Relaxed surfaces of GaV3Mn4 (Im-3m)

Miller indices refer to the conventional cell with roughly a = 5.7 Å. A slab's termination, or an adsorbate's site, needn't be the most stable one. Unless it was free, the lattice is the bulk crystal's, which may come from another functional.

A (110) slab (3 Ga, 12 Mn and 9 V atoms, net moment 8.6 μB), relaxed in PBEsol with the first 8 atoms held:
24
Lattice="4.9384 0 0 -1.6461 4.6559 0 0 0 24.6404" pbc="T T F"
Ga 0 0 11.312
Mn 2.469 0 11.312
Mn -0.823 2.328 11.312
V 1.646 2.328 11.312
Mn 0.823 1.164 13.328
V 3.292 1.164 13.328
V 0 3.492 13.328
Mn 2.469 3.492 13.328
Ga 1.646 2.328 6.994
V 0 0 7.247
Mn 2.469 0 7.418
Mn -0.823 2.328 7.418
Mn 0.821 1.161 9.252
V 3.286 1.168 9.298
V 0.006 3.487 9.298
Mn 2.471 3.495 9.252
Ga 1.646 2.328 15.337
V 0 0 15.366
Mn 2.469 0 15.388
Mn -0.823 2.328 15.388
Mn 0.763 1.079 17.312
Mn 2.529 3.577 17.312
V 3.228 1.21 17.358
V 0.064 3.446 17.358

A (100) slab (4 Ga, 16 Mn and 12 V atoms, net moment 13.9 μB), relaxed in PBEsol with the first 16 atoms held:
32
Lattice="5.7023 0 0 0 5.7023 0 0 0 24.5391" pbc="T T F"
V 0 0 10.131
V 2.851 0 10.131
V 0 2.851 10.131
Ga 2.851 2.851 10.131
Mn 1.426 1.426 11.557
Mn 4.277 1.426 11.557
Mn 1.426 4.277 11.557
Mn 4.277 4.277 11.557
Ga 0 0 12.982
V 2.851 0 12.982
V 0 2.851 12.982
V 2.851 2.851 12.982
Mn 1.426 1.426 14.408
Mn 4.277 1.426 14.408
Mn 1.426 4.277 14.408
Mn 4.277 4.277 14.408
Ga 0 0 7.133
V 2.851 0 7.348
V 0 2.851 7.348
V 2.851 2.851 7.429
Mn 1.425 1.425 8.639
Mn 4.277 1.425 8.639
Mn 1.425 4.277 8.639
Mn 4.277 4.277 8.639
V 0 0 15.816
V 2.851 0 15.86
V 0 2.851 15.86
Ga 2.851 2.851 15.892
Mn 1.389 1.389 17.36
Mn 4.314 1.389 17.36
Mn 1.389 4.314 17.36
Mn 4.314 4.314 17.36

A (211) slab (5 Ga, 20 Mn and 15 V atoms, net moment 15 μB), relaxed in PBEsol with the first 16 atoms held:
40
Lattice="4.9384 0 0 0 8.0643 0 0 0 25.0358" pbc="T T F"
Ga 1.646 0 10.772
Mn 4.115 0 10.772
V 1.646 4.032 10.772
Mn 4.115 4.032 10.772
V 0 2.016 11.936
Mn 2.469 2.016 11.936
V 0 6.048 11.936
Mn 2.469 6.048 11.936
Mn 0.823 0 13.1
V 3.292 0 13.1
Mn 0.823 4.032 13.1
Ga 3.292 4.032 13.1
V 1.646 2.016 14.264
Mn 4.115 2.016 14.264
V 1.646 6.048 14.264
Mn 4.115 6.048 14.264
Mn 3.942 1.907 7.428
V 1.546 2.016 7.373
V 1.546 6.048 7.373
Mn 3.942 6.157 7.428
Ga 4.911 4.032 8.275
Mn 2.422 0 8.385
Mn 2.444 4.032 8.448
V 4.908 0 8.468
Mn 0.828 2.036 9.558
V 3.28 2.016 9.618
Mn 0.828 6.028 9.558
V 3.28 6.048 9.618
Ga 4.913 0 15.411
V 0.015 4.032 15.423
Mn 2.487 4.032 15.427
Mn 2.446 0 15.494
Mn 0.847 2.016 16.604
V 3.312 2.049 16.632
Mn 0.847 6.049 16.604
V 3.312 6.016 16.632
Mn 4.26 4.032 17.533
V 1.6 0 17.614
Mn 4.116 0 17.779
Ga 1.774 4.032 17.838

A (310) slab (6 Ga, 24 Mn and 18 V atoms, net moment 20.5 μB), relaxed in PBEsol with the first 20 atoms held:
48
Lattice="5.7023 0 0 -2.8512 9.0162 0 0 0 25.3794" pbc="T T F"
V 0 1.803 10.886
Ga 2.851 1.803 10.886
Mn -1.426 6.311 10.886
Mn 1.426 6.311 10.886
Mn 1.426 0 11.788
Mn 4.277 0 11.788
V 0 4.508 11.788
V 2.851 4.508 11.788
Mn 1.426 2.705 12.69
Mn 4.277 2.705 12.69
V 0 7.213 12.69
Ga 2.851 7.213 12.69
V 0 0.902 13.591
V 2.851 0.902 13.591
Mn -1.426 5.41 13.591
Mn 1.426 5.41 13.591
Ga 0 3.606 14.493
V 2.851 3.606 14.493
Mn -1.426 8.115 14.493
Mn 1.426 8.115 14.493
Ga 0 0.022 7.169
V 0 9.009 7.378
V 0 2.56 8.21
Mn -1.393 7.358 8.273
Mn 1.393 7.358 8.273
V 2.851 2.78 8.388
Ga 0 5.374 8.865
Mn 1.42 0.976 9.025
Mn 4.282 0.976 9.025
V 2.851 5.468 9.072
Mn 1.421 3.633 9.935
Mn 4.282 3.633 9.935
V 0 8.112 10.024
V 2.851 8.128 10.014
Mn 1.428 1.791 15.427
Mn 4.274 1.791 15.427
V 0 6.275 15.426
V 2.851 6.306 15.36
Mn 1.495 4.478 16.32
Mn 4.207 4.478 16.32
V 2.851 8.991 16.334
Ga 0 8.931 16.374
V 0 2.765 17.143
V 2.851 2.681 17.193
Mn -1.463 7.044 17.291
Mn 1.463 7.044 17.291
Mn 1.348 0.949 18.12
Mn 4.354 0.949 18.12
